Relaxed crystal structures

NiMn2(BO3)2 (Pnnm), relaxed in r2SCAN+U:
{"group": "Pnnm", "cell": {"a": 4.553, "b": 5.561, "c": 8.809}, "sites": [["Ni", "2a", 0, 0, 0], ["Mn", "4f", 0, 0.5, 0.1878], ["B", "4g", 0.5463, 0.2478, 0], ["O", "4g", 0.256, 0.3115, 0], ["O", "8h", 0.7031, 0.2007, 0.1322]]}

NiMn2(BO3)2 (Pnn2), relaxed in r2SCAN+U:
{"group": "Pnn2", "cell": {"a": 4.616, "b": 5.625, "c": 8.458}, "sites": [["Mn", "2a", 0, 0, 0], ["Mn", "2b", 0, 0.5, 0.1849], ["Ni", "2b", 0, 0.5, 0.8122], ["B", "4c", 0.5366, 0.2605, -0.0046], ["O", "4c", 0.2487, 0.3239, 0.9923], ["O", "4c", 0.6805, 0.2052, 0.1351], ["O", "4c", 0.6941, 0.2226, 0.8574]]}

MgMn2(BO3)2 (P21212), relaxed in r2SCAN+U:
{"group": "P2_12_12", "cell": {"a": 4.604, "b": 5.616, "c": 8.563}, "sites": [["Mn", "2a", 0, 0, 0.7397], ["Mn", "2b", 0, 0.5, 0.939], ["Mg", "2b", 0, 0.5, 0.5634], ["B", "4c", 0.5367, 0.2607, 0.7418], ["O", "4c", 0.2488, 0.3261, 0.741], ["O", "4c", 0.6852, 0.213, 0.8799], ["O", "4c", 0.6881, 0.2139, 0.6048]]}

ZnMn2(BO3)2 (P21212), relaxed in r2SCAN+U:
{"group": "P2_12_12", "cell": {"a": 4.623, "b": 5.631, "c": 8.549}, "sites": [["Mn", "2a", 0, 0, 0.7364], ["Mn", "2b", 0, 0.5, 0.9388], ["Zn", "2b", 0, 0.5, 0.5614], ["B", "4c", 0.5359, 0.2599, 0.7429], ["O", "4c", 0.249, 0.324, 0.7436], ["O", "4c", 0.6864, 0.2129, 0.8799], ["O", "4c", 0.6861, 0.2131, 0.6048]]}

NiMn2(BO3)2 (P21212), relaxed in r2SCAN+U:
{"group": "P2_12_12", "cell": {"a": 4.611, "b": 5.603, "c": 8.497}, "sites": [["Mn", "2a", 0, 0, 0.729], ["Mn", "2b", 0, 0.5, 0.9397], ["Ni", "2b", 0, 0.5, 0.567], ["B", "4c", 0.5359, 0.2608, 0.7401], ["O", "4c", 0.2479, 0.325, 0.742], ["O", "4c", 0.6864, 0.2125, 0.8776], ["O", "4c", 0.6864, 0.2154, 0.6008]]}

NiMn2(BO3)2 (P21212), relaxed in r2SCAN:
{"group": "P2_12_12", "cell": {"a": 4.596, "b": 5.583, "c": 8.442}, "sites": [["Mn", "2a", 0, 0, 0.7285], ["Mn", "2b", 0, 0.5, 0.9411], ["Ni", "2b", 0, 0.5, 0.5673], ["B", "4c", 0.5363, 0.2609, 0.7404], ["O", "4c", 0.2472, 0.3243, 0.7428], ["O", "4c", 0.6878, 0.2124, 0.8788], ["O", "4c", 0.6875, 0.2157, 0.6003]]}

ZnMn2(BO3)2 (P21212), relaxed in r2SCAN:
{"group": "P2_12_12", "cell": {"a": 4.613, "b": 5.609, "c": 8.526}, "sites": [["Mn", "2a", 0, 0, 0.7402], ["Mn", "2b", 0, 0.5, 0.94], ["Zn", "2b", 0, 0.5, 0.561], ["B", "4c", 0.5367, 0.2598, 0.7437], ["O", "4c", 0.2492, 0.3234, 0.7444], ["O", "4c", 0.6875, 0.2128, 0.8815], ["O", "4c", 0.6881, 0.2126, 0.6058]]}

MgMn2(BO3)2 (P21212), relaxed in r2SCAN:
{"group": "P2_12_12", "cell": {"a": 4.595, "b": 5.595, "c": 8.537}, "sites": [["Mn", "2a", 0, 0, 0.743], ["Mn", "2b", 0, 0.5, 0.9404], ["Mg", "2b", 0, 0.5, 0.5635], ["B", "4c", 0.5374, 0.2606, 0.7426], ["O", "4c", 0.2489, 0.3255, 0.7418], ["O", "4c", 0.6862, 0.213, 0.8814], ["O", "4c", 0.6897, 0.2133, 0.6056]]}
